Relaxed point defects in ZrNbSc2N4 (P4/mmm)

Each is one defect in a periodic cell, named by the atoms that it adds and removes. Nearby atoms may have rearranged, and its site needn't be the most stable one. Unless it was free, the lattice is the bulk crystal's, which may come from another functional.

One interstitial H atom (HN8Nb2Sc4Zr2), relaxed in r2SCAN with the lattice free:
17
Lattice="4.5107 -0.0264 4.4889 -0.0264 4.5107 4.4889 -4.5033 -4.5034 0.0191" pbc="T T T"
Zr 0.006 0.001 0.007
Nb -2.21 -2.215 0.051
N -2.197 -2.202 2.159
N -0.039 -0.044 2.208
Sc 0.009 -2.259 2.253
Sc -2.254 0.004 2.253
H 1.167 1.161 3.4
Nb 2.17 2.165 4.432
N -0.001 -2.259 4.5
N 2.318 -0.123 4.549
N -2.254 -0.006 4.5
Zr 0.015 0.01 4.494
N -0.118 2.312 4.549
N -0.015 -0.02 6.74
N 2.246 2.241 6.739
Sc -0.007 -2.269 6.753
Sc -2.264 -0.012 6.753
